Relaxed crystal structures

Ca3LaBi3 (R3c), relaxed in r2SCAN+rVV10:
{"group": "R3c", "cell": {"a": 13.722, "c": 8.382}, "sites": [["La", "6a", 0, 0, 0.15], ["Ca", "18b", 0.8838, 0.2624, 0.6298], ["Bi", "18b", 0.8324, 0.0418, 0.4257]]}

Ca11Sb10 (I4/mmm), relaxed in r2SCAN+rVV10:
{"group": "I4/mmm", "cell": {"a": 11.942, "c": 17.295}, "sites": [["Ca", "16n", 0, 0.2518, 0.311], ["Ca", "16n", 0, 0.3389, 0.1034], ["Ca", "8h", 0.3355, 0.3355, 0], ["Ca", "4e", 0, 0, 0.1642], ["Sb", "16m", 0.2068, 0.2068, 0.1763], ["Sb", "8j", 0.1516, 0.5, 0], ["Sb", "8h", 0.1249, 0.1249, 0], ["Sb", "4e", 0, 0, 0.3719], ["Sb", "4d", 0, 0.5, 0.25]]}

Cs2Ca2O3 (P21/c), relaxed in r2SCAN+rVV10:
{"group": "P2_1/c", "cell": {"a": 6.643, "b": 6.938, "c": 7.243, "beta": 114.94}, "sites": [["Cs", "4e", 0.3209, 0.8649, 0.5825], ["Ca", "4e", 0.1614, 0.1148, 0.9228], ["O", "4e", 0.0893, 0.1314, 0.2056], ["O", "2b", 0.5, 0, 0]]}

CaO (F-43m), relaxed in r2SCAN+rVV10:
{"group": "F-43m", "cell": {"a": 5.198}, "sites": [["Ca", "4a", 0, 0, 0], ["O", "4c", 0.25, 0.25, 0.25]]}

Ba2Ca2Sb2Te (P212121), relaxed in r2SCAN+rVV10:
{"group": "P2_12_12_1", "cell": {"a": 10.06, "b": 9.956, "c": 10.065}, "sites": [["Ba", "4a", 0.0694, 0.0714, 0.0615], ["Ba", "4a", 0.3226, 0.3104, 0.3268], ["Ca", "4a", 0.5732, 0.5699, 0.5666], ["Ca", "4a", 0.8137, 0.8327, 0.7957], ["Sb", "4a", 0.369, 0.981, 0.2346], ["Sb", "4a", 0.2397, 0.385, 0.0058], ["Te", "4a", 0.9876, 0.2391, 0.3611]]}

Ca2Yb2Sb2Te (P212121), relaxed in r2SCAN+rVV10:
{"group": "P2_12_12_1", "cell": {"a": 9.356, "b": 9.355, "c": 9.352}, "sites": [["Yb", "4a", 0.0761, 0.0759, 0.0684], ["Yb", "4a", 0.3261, 0.3265, 0.3183], ["Ca", "4a", 0.5745, 0.5747, 0.5686], ["Ca", "4a", 0.8244, 0.8241, 0.8185], ["Sb", "4a", 0.3694, 1.0017, 0.2516], ["Sb", "4a", 0.2516, 0.3806, 0.0008], ["Te", "4a", 1.0017, 0.2523, 0.3749]]}

Ba2CaLaSb3 (P213), relaxed in r2SCAN+rVV10:
{"group": "P2_13", "cell": {"a": 10.066}, "sites": [["Ba", "4a", 0.0642, 0.0642, 0.0642], ["Ba", "4a", 0.3194, 0.3194, 0.3194], ["La", "4a", 0.5696, 0.5696, 0.5696], ["Ca", "4a", 0.8176, 0.8176, 0.8176], ["Sb", "12b", 0.3694, 0.9917, 0.2368]]}

Ba2CaLaBi3 (P213), relaxed in r2SCAN:
{"group": "P2_13", "cell": {"a": 10.288}, "sites": [["Ba", "4a", 0.0635, 0.0635, 0.0635], ["Ba", "4a", 0.319, 0.319, 0.319], ["La", "4a", 0.5683, 0.5683, 0.5683], ["Ca", "4a", 0.8161, 0.8161, 0.8161], ["Bi", "12b", 0.3691, 0.992, 0.2371]]}

Ba9Ca3La4Sb12 (R3), relaxed in r2SCAN+rVV10:
{"group": "R3", "cell": {"a": 14.429, "c": 17.172}, "sites": [["La", "3a", 0, 0, 0.07], ["La", "3a", 0, 0, 0.316], ["La", "3a", 0, 0, 0.5675], ["La", "3a", 0, 0, 0.8197], ["Ba", "9b", 0.1157, 0.7395, 0.307], ["Ba", "9b", 0.9579, 0.4056, 0.2243], ["Ba", "9b", 0.7812, 0.0716, 0.1416], ["Ca", "9b", 0.6217, 0.7475, 0.0579], ["Sb", "9b", 0.1632, 0.9617, 0.2047], ["Sb", "9b", 0.8207, 0.5323, 0.2936], ["Sb", "9b", 0.1555, 0.1911, 0.4516], ["Sb", "9b", 0.1583, 0.9633, 0.707]]}

Ba2CaLaSb3 (P3c1), relaxed in r2SCAN+rVV10:
{"group": "P3c1", "cell": {"a": 14.407, "c": 8.5}, "sites": [["La", "2a", 0, 0, 0.14], ["La", "2c", "2/3", "1/3", 0.5241], ["La", "2b", "1/3", "2/3", 0.829], ["Ca", "6d", 0.8781, 0.2464, 0.6267], ["Ba", "6d", 0.5573, 0.5885, 0.9667], ["Ba", "6d", 0.2167, 0.9256, 0.2995], ["Sb", "6d", 0.8438, 0.0449, 0.4204], ["Sb", "6d", 0.4978, 0.3523, 0.7835], ["Sb", "6d", 0.1704, 0.6991, 0.1]]}

Ba2CaLaSb3 (Cc), relaxed in r2SCAN+rVV10:
{"group": "Cc", "cell": {"a": 10.086, "b": 14.415, "c": 8.542, "beta": 125.45}, "sites": [["La", "4a", 0, -0.0005, 0.136], ["Ca", "4a", 0.1224, 0.2476, 0.3647], ["Ba", "4a", 0.3307, 0.82, 0.5018], ["Ba", "4a", 0.0677, 0.5737, 0.4961], ["Sb", "4a", 0.9416, 0.8203, 0.3902], ["Sb", "4a", 0.2928, 0.065, 0.6029], ["Sb", "4a", 0.7691, 0.124, 0.2457]]}

Ba2CaLaSb3 (Pnma), relaxed in r2SCAN+rVV10:
{"group": "Pnma", "cell": {"a": 14.073, "b": 4.965, "c": 15.489}, "sites": [["Ba", "4c", 0.2769, 0.25, 0.2973], ["La", "4c", 0.5737, 0.25, 0.3939], ["Ba", "4c", 0.3487, 0.25, 1.0019], ["Ca", "4c", 0.5452, 0.25, 0.7963], ["Sb", "4c", 0.5856, 0.25, 0.5995], ["Sb", "4c", 0.7653, 0.25, 0.8649], ["Sb", "4c", 0.0489, 0.25, 0.3604]]}
